Relaxed crystal structures

IrAl3 (P63/mmc), relaxed in LDA:
{"group": "P6_3/mmc", "cell": {"a": 4.238, "c": 7.68}, "sites": [["Ir", "2c", "1/3", "2/3", 0.25], ["Al", "2b", 0, 0, 0.25], ["Al", "4f", "1/3", "2/3", 0.5791]]}
